Relaxed structures from a DFT study of interstitial H near the interface of amorphous HfO2 on amorphous InGaZn4O7

They can include metastable forms and reference structures, such as a clean host or a free molecule. Learned potentials proposed many of the starting structures, and made any amorphous part.

A periodic cell (Ga11HHf40In11O157Zn44, charge -1), relaxed in HSE06:
264
Lattice="11 0 0 0 11 0 0 0 26.5684" pbc="T T T"
O 4.387 8.6 0.122
O 10.941 7.103 0.547
O 2.942 6.469 0.65
In 1.465 2.505 0.843
O 6.764 8.949 0.916
O 9.708 9.485 0.883
Zn 7.341 7.084 1.108
Zn 0.15 10.778 1.051
O 6.16 5.532 1.316
Zn 5.9 1.771 1.42
Zn 2.862 8.36 1.442
O 1.28 4.465 1.455
O 1.863 9.96 1.464
O 5.157 10.959 1.508
In 7.975 10.486 1.578
O 10.863 1.574 2.019
Zn 4.418 6.029 1.977
Zn 3.316 0.06 2.158
Zn 10.158 7.907 2.186
O 7.821 1.413 2.283
O 2.623 1.863 2.465
Zn 5.53 9.13 2.508
O 5.399 3.208 2.582
O 8.888 4.104 2.694
Zn 6.908 4.353 2.703
Ga 9.299 2.345 2.772
O 8.423 7.228 2.781
O 4.214 7.802 2.882
Zn 1.474 5.167 3.199
O 3.455 5.408 3.605
O 7.036 9.945 3.576
Zn 0.984 1.84 3.714
In 3.738 3.204 3.732
O 0.112 6.496 3.656
O 10.253 9.164 3.924
O 3.964 10.586 4.015
In 9.027 5.699 4.127
Zn 5.765 0.205 4.413
O 1.724 3.525 4.423
O 9.961 1.868 4.506
Zn 8.214 8.698 4.473
O 7.079 4.873 4.618
Ga 3.592 7.028 4.631
O 2.173 8.355 4.58
Ga 0.392 7.939 4.777
Zn 10.142 10.931 4.758
O 5.013 2.072 5.038
O 1.263 0.304 5.098
Ga 2.723 10.027 5.176
Zn 6.37 3.356 5.504
O 8.259 7.187 5.671
O 5.041 7.405 5.7
Zn 1.037 4.699 5.895
O 10.029 4.965 5.855
Zn 9.568 3.063 6.105
Zn 6.499 6.146 6.075
O 8.884 10.374 6.119
O 2.389 6.095 6.218
O 5.998 10.842 6.395
Ga 1.176 1.372 6.643
O 0.073 7.915 6.576
O 7.776 2.409 6.722
Zn 4.676 1.318 6.781
Zn 5.31 8.97 6.829
Ga 7.683 0.496 6.944
O 0.474 3.026 6.917
O 5.352 4.52 6.869
O 3.271 9.491 6.89
In 9.437 6.585 7.33
O 2.841 1.127 7.378
Zn 10.229 9.57 7.405
Zn 3.696 5.296 7.49
Zn 1.996 7.671 7.566
O 0.025 0.381 7.68
O 7.599 5.564 7.998
In 6.562 3.705 8.435
O 6.252 8.366 8.448
O 5.233 2.075 8.491
Ga 2.657 10.485 8.468
Zn 0.645 3.915 8.728
O 10.648 5.581 8.726
O 7.676 0.275 8.753
O 3.479 6.844 8.798
O 9.364 8.404 8.758
O 1.353 9.175 8.755
O 2.604 4.149 8.9
Zn 3.311 2.363 9.224
Ga 0.221 0.955 9.427
Zn 5.75 0.598 9.622
In 6.688 6.505 9.619
O 4.208 10.37 9.552
Zn 4.513 8.396 9.657
O 2.016 0.797 9.811
O 10.682 2.626 9.82
In 7.677 9.365 9.821
O 5.346 4.904 10.024
In 10.93 8.986 10.321
Zn 8.273 1.37 10.429
O 7.367 3.136 10.399
O 10.074 10.913 10.358
In 3.304 5.537 10.467
Ga 10.238 5.957 10.451
H 3.138 8.419 10.745
O 8.394 6.143 10.876
O 6.062 7.997 10.933
O 4.076 2.084 11.037
O 6.906 0.009 11.103
O 0.479 7.154 11.06
Zn 5.565 3.352 11.358
O 8.932 8.904 11.497
In 3.308 10.939 11.525
Zn 8.41 4.291 11.636
O 10.396 4.601 11.712
Zn 10.781 2.684 11.775
O 2.256 4.581 12.037
Zn 2.147 7.997 12.026
O 1.49 9.927 11.992
Zn 9.44 10.66 12.241
O 9.095 1.637 12.291
O 3.868 6.64 12.302
Zn 2.755 2.673 12.396
Zn 8.301 7.412 12.541
Ga 5.156 7.923 12.632
O 4.705 9.733 12.624
Zn 6.372 10.775 12.946
O 1.011 1.904 13.005
Zn 0.602 5.499 13.023
O 5.2 3.956 13.186
O 3.729 0.968 13.449
O 6.582 7.05 13.471
O 8.195 4.12 13.574
Zn 3.527 5.138 13.598
O 1.442 7.224 13.667
Zn 1.031 10.924 13.713
O 6.565 1.596 13.81
Ga 8.275 2.287 13.856
O 9.561 6.699 13.883
O 10.181 10.011 13.891
Zn 6.497 5.106 13.977
Zn 10.778 8.163 14.26
O 7.166 9.603 14.316
O 2.98 3.248 14.401
O 10.964 4.331 14.638
Zn 4.082 10.293 14.613
Hf 4.824 2.254 14.663
O 4.531 8.226 14.752
O 2.189 9.787 14.923
Hf 1.162 2.751 14.988
O 9.291 1.541 15.191
Hf 9.295 5.292 15.338
Hf 2.573 7.742 15.369
Hf 8.743 10.337 15.391
O 3.072 5.787 15.457
Hf 6.525 7.857 15.539
O 0.971 0.923 15.628
O 7.277 5.907 15.636
O 4.786 0.704 16.023
O 5.119 3.789 16.041
O 0.637 7.923 16.101
O 8.479 8.362 16.136
O 8.221 3.791 16.25
O 7.556 0.465 16.591
O 10.274 10.007 16.617
O 1.855 3.348 16.831
Hf 1.323 10.303 16.862
O 5.372 6.552 17.024
O 5.884 9.1 17.033
Hf 3.406 4.666 17.114
O 9.824 6.034 17.141
Hf 8.751 2.09 17.214
O 2.893 8.748 17.176
Hf 6.604 4.713 17.373
Hf 10.121 8.043 17.445
Hf 5.846 0.07 17.671
O 1.955 0.71 18.091
O 10.26 3.514 18.067
Hf 4.465 7.926 18.176
O 10.143 1.031 18.308
O 7.245 2.838 18.324
O 2.991 6.219 18.366
Hf 0.915 2.311 18.516
O 4.89 4.252 18.506
O 0.365 9.373 18.623
O 7.68 5.812 18.757
O 8.782 8.646 18.931
O 7.464 0.243 19.048
O 4.699 9.882 18.959
O 5.09 1.481 19.223
Hf 9.557 5.102 19.19
O 2.309 3.782 19.255
O 0.305 6.841 19.348
Hf 9.342 10.601 19.569
O 5.625 7.428 19.834
Hf 4.182 3.218 20.087
Hf 1.848 5.662 20.1
Hf 7.193 1.967 20.312
Hf 7.659 7.671 20.285
O 8.642 3.617 20.372
Hf 1.057 8.75 20.367
O 0.617 1.981 20.519
O 2.386 10.291 20.582
Hf 4.346 10.954 20.561
O 10.931 4.66 20.738
O 2.732 7.557 20.667
O 8.968 1.107 20.851
O 8.976 6.387 20.936
O 10.862 10.316 21.045
O 5.891 3.394 21.114
O 3.322 1.647 21.182
O 3.576 4.987 21.204
O 8.34 9.498 21.294
O 6.144 0.503 21.442
Hf 9.998 2.721 21.565
Hf 4.688 7.359 21.671
Hf 1.571 0.701 21.837
O 4.71 9.421 21.892
O 10.948 7.963 22.066
O 6.707 7.96 22.157
O 1.395 5.912 22.323
Hf 10.217 5.874 22.463
O 7.849 2.518 22.674
O 5.745 5.866 22.652
Hf 6.594 10.015 22.708
Hf 9.882 9.84 22.847
O 10.834 1.139 22.942
O 1.736 3.238 22.968
Hf 6.537 4.047 22.972
O 1.602 9.711 23.014
Hf 2.953 4.664 23.146
O 10.297 3.922 23.194
O 8.274 5.469 23.44
O 3.565 7.256 23.365
Hf 1.537 7.694 23.449
O 4.617 3.466 23.634
O 8.279 10.863 23.56
O 2.352 0.973 23.784
O 8.834 8.248 23.784
Hf 7.104 7.059 24.094
O 5.726 0.581 24.238
Hf 0.535 2.453 24.485
O 10.963 6.712 24.477
O 6.06 8.877 24.497
Hf 7.751 1.484 24.649
O 10.766 9.662 24.749
Hf 4.054 1.863 24.851
Zn 9.132 4.117 24.885
O 2.459 5.656 24.864
O 7.172 3.556 24.967
Hf 1.828 10.416 25.003
O 9.535 2.085 25.103
O 5.591 6.106 25.256
O 2.143 8.396 25.268
Hf 3.899 7.144 25.472
O 2.392 2.885 25.591
Hf 9.846 8.083 25.642
O 3.66 0.005 25.746
O 10.984 4.094 25.727
O 8.185 6.988 25.908
O 0.81 0.872 26.047
Hf 5.556 10.165 26.061
O 7.283 0.362 26.311
Zn 5.897 4.385 26.262
O 5.101 2.584 26.371
Hf 1.081 5.633 26.394

A periodic cell (Ga11HHf40In11O157Zn44, net moment 1 μB), relaxed in HSE06:
264
Lattice="11 0 0 0 11 0 0 0 26.5684" pbc="T T T"
O 4.386 8.607 0.079
O 10.937 7.115 0.535
O 2.946 6.461 0.615
In 1.483 2.521 0.844
O 6.753 8.966 0.905
O 9.701 9.496 0.876
Zn 0.131 10.803 1.049
Zn 7.331 7.105 1.107
O 6.156 5.553 1.301
O 1.874 9.986 1.348
Zn 5.891 1.792 1.427
O 1.282 4.481 1.444
Zn 2.862 8.372 1.4
O 5.16 10.976 1.496
In 7.968 10.5 1.572
O 10.863 1.589 2.002
Zn 4.407 6.021 1.96
Zn 3.311 0.066 2.133
Zn 10.159 7.911 2.183
O 7.808 1.431 2.265
O 2.62 1.865 2.46
Zn 5.521 9.149 2.506
O 5.377 3.244 2.561
O 8.885 4.118 2.663
Zn 6.905 4.368 2.689
Ga 9.293 2.358 2.75
O 8.417 7.237 2.773
O 4.201 7.814 2.837
Zn 1.456 5.172 3.2
O 3.44 5.425 3.594
O 0.099 6.506 3.643
O 7.036 9.951 3.563
Zn 0.974 1.847 3.715
In 3.728 3.219 3.729
O 10.255 9.164 3.904
O 3.969 10.569 3.984
In 9.034 5.692 4.112
Zn 5.767 0.226 4.387
O 1.715 3.534 4.414
Zn 8.204 8.667 4.426
O 9.949 1.87 4.482
O 7.084 4.872 4.603
Ga 3.606 7.05 4.582
O 2.17 8.346 4.57
Zn 10.13 10.933 4.718
Ga 0.385 7.942 4.773
O 5.011 2.076 5.015
O 1.264 0.298 5.084
Ga 2.726 10.024 5.157
Zn 6.365 3.363 5.491
O 8.274 7.181 5.662
O 5.051 7.403 5.656
O 10.046 4.949 5.843
Zn 1.046 4.671 5.908
Zn 9.561 3.052 6.085
Zn 6.512 6.146 6.054
O 8.887 10.392 6.099
O 2.378 6.081 6.261
O 5.999 10.853 6.378
Ga 1.171 1.324 6.649
O 0.064 7.921 6.577
Zn 4.654 1.318 6.747
O 7.767 2.41 6.725
Zn 5.358 8.979 6.739
Ga 7.683 0.5 6.928
O 0.454 2.972 6.918
O 5.369 4.532 6.884
O 3.29 9.493 6.867
In 9.466 6.537 7.308
O 2.841 1.115 7.399
Zn 10.146 9.543 7.367
Zn 3.7 5.285 7.486
Zn 1.981 7.635 7.545
O 0.111 0.259 7.72
O 7.664 5.508 7.985
In 6.6 3.651 8.404
O 6.342 8.344 8.355
O 5.226 2.039 8.477
Ga 2.663 10.445 8.452
O 7.723 0.246 8.74
Zn 0.639 3.862 8.712
O 10.715 5.574 8.725
O 9.396 8.391 8.806
O 1.488 9.059 8.85
O 2.604 4.138 8.897
O 3.483 6.881 8.863
Zn 3.318 2.349 9.198
Ga 0.239 0.898 9.446
Zn 4.628 8.346 9.439
Zn 5.744 0.518 9.517
In 6.74 6.454 9.573
O 4.19 10.244 9.584
O 2.041 0.756 9.829
O 10.678 2.567 9.819
In 7.69 9.345 9.831
O 5.354 4.903 10.039
In 10.961 8.931 10.274
Zn 8.244 1.358 10.428
O 7.358 3.119 10.409
In 3.313 5.494 10.449
Ga 10.293 5.902 10.449
O 10.135 10.842 10.425
O 6.051 7.967 10.847
O 8.438 6.096 10.861
O 4.054 2.104 11.045
O 6.843 0.045 11.051
O 0.464 7.141 11.137
Zn 5.557 3.364 11.352
In 3.323 10.978 11.5
Zn 8.44 4.227 11.61
O 8.798 8.914 11.616
O 10.426 4.539 11.707
Zn 10.782 2.609 11.772
O 1.618 9.793 11.949
O 2.281 4.615 12.084
O 3.732 6.878 12.133
Zn 2.072 7.94 12.174
O 9.083 1.609 12.322
Zn 9.46 10.647 12.274
Zn 2.747 2.69 12.39
Zn 8.365 7.253 12.497
Ga 5.194 7.949 12.539
O 4.696 9.717 12.592
Zn 6.144 0.077 12.829
O 1.043 1.802 12.975
Zn 0.557 5.444 13.068
O 5.136 4.048 13.181
H 7.664 9.303 13.289
O 3.851 0.933 13.437
O 6.588 7.123 13.477
O 8.198 4.119 13.558
Zn 3.476 5.149 13.609
Zn 1.077 10.831 13.69
O 6.553 1.722 13.84
O 1.412 7.116 13.796
Ga 8.303 2.288 13.904
Zn 6.502 5.115 13.934
O 9.577 6.625 13.887
O 10.241 9.957 13.915
O 7.306 9.85 14.004
Zn 10.753 8.094 14.344
O 2.944 3.181 14.392
O 10.929 4.237 14.631
Zn 4.077 10.267 14.613
Hf 4.803 2.286 14.715
O 4.545 8.223 14.796
O 2.205 9.719 14.908
Hf 1.125 2.659 14.98
O 9.355 1.541 15.227
Hf 9.264 5.203 15.317
Hf 2.586 7.711 15.434
Hf 8.844 10.354 15.441
O 3.115 5.757 15.46
O 0.994 0.828 15.612
O 7.235 5.845 15.623
Hf 6.449 7.753 15.633
O 4.771 0.713 16.041
O 8.413 8.398 16.022
O 5.068 3.786 16.088
O 8.166 3.716 16.228
O 0.654 7.934 16.171
O 7.53 0.449 16.518
O 10.276 9.969 16.7
O 1.816 3.297 16.8
Hf 1.341 10.264 16.896
O 5.882 9.119 17.04
Hf 3.354 4.63 17.147
O 9.761 6.016 17.072
O 5.4 6.6 17.051
O 2.91 8.787 17.201
Hf 8.711 2.062 17.276
Hf 6.596 4.698 17.401
Hf 10.149 7.97 17.517
Hf 5.842 0.089 17.673
O 1.948 0.693 18.104
O 10.225 3.499 18.061
Hf 4.457 7.957 18.222
O 10.167 1.017 18.302
O 2.965 6.254 18.319
O 7.236 2.904 18.362
Hf 0.897 2.3 18.507
O 4.872 4.304 18.515
O 7.683 5.837 18.738
O 0.413 9.302 18.679
O 8.755 8.678 18.895
O 7.52 0.365 18.975
O 4.718 9.909 18.983
O 5.09 1.511 19.215
O 2.307 3.826 19.178
Hf 9.564 5.116 19.174
O 0.178 6.71 19.178
Hf 9.34 10.615 19.592
O 5.624 7.44 19.842
Hf 4.178 3.258 20.094
Hf 1.804 5.684 20.066
Hf 7.662 7.692 20.281
Hf 7.206 2.026 20.354
O 8.648 3.655 20.401
O 0.634 2.024 20.511
Hf 1.123 8.876 20.456
Hf 4.374 0.015 20.577
O 2.728 7.577 20.613
O 2.412 10.381 20.625
O 10.938 4.676 20.736
O 8.982 1.147 20.849
O 8.972 6.411 20.93
O 5.88 3.449 21.109
O 10.868 10.392 21.059
O 3.351 1.708 21.202
O 3.509 4.969 21.193
O 8.351 9.527 21.265
O 6.178 0.527 21.425
Hf 10.019 2.761 21.568
Hf 4.692 7.406 21.685
Hf 1.585 0.798 21.882
O 4.723 9.464 21.889
O 10.958 7.986 22.035
O 6.716 7.992 22.148
O 1.38 5.931 22.304
Hf 10.191 5.905 22.471
O 5.725 5.904 22.626
O 7.803 2.544 22.657
Hf 6.613 10.037 22.709
O 1.676 3.178 22.917
Hf 9.909 9.881 22.868
O 10.823 1.167 22.957
Hf 6.511 4.09 22.982
O 1.567 9.72 23.008
Hf 2.88 4.626 23.125
O 10.271 3.96 23.198
O 8.251 5.5 23.432
O 3.554 7.324 23.355
Hf 1.521 7.696 23.464
O 8.291 10.902 23.542
O 4.583 3.494 23.62
O 2.375 0.966 23.801
O 8.839 8.286 23.775
Hf 7.107 7.095 24.097
O 5.723 0.61 24.218
Hf 0.494 2.465 24.517
O 10.932 6.733 24.459
O 6.078 8.912 24.48
Hf 7.728 1.508 24.643
O 2.419 5.688 24.81
O 10.761 9.697 24.766
Hf 4.057 1.883 24.853
Zn 9.111 4.152 24.894
O 7.16 3.582 24.96
Hf 1.835 10.425 25.036
O 9.512 2.112 25.109
O 5.592 6.118 25.228
O 2.12 8.399 25.277
Hf 3.895 7.145 25.448
O 2.377 2.929 25.563
O 10.961 4.123 25.721
Hf 9.838 8.113 25.651
O 3.668 0.033 25.757
O 8.178 7.016 25.901
O 0.804 0.905 26.037
Hf 5.557 10.182 26.059
O 7.288 0.369 26.29
Zn 5.895 4.404 26.267
O 5.102 2.602 26.365
Hf 1.078 5.647 26.389
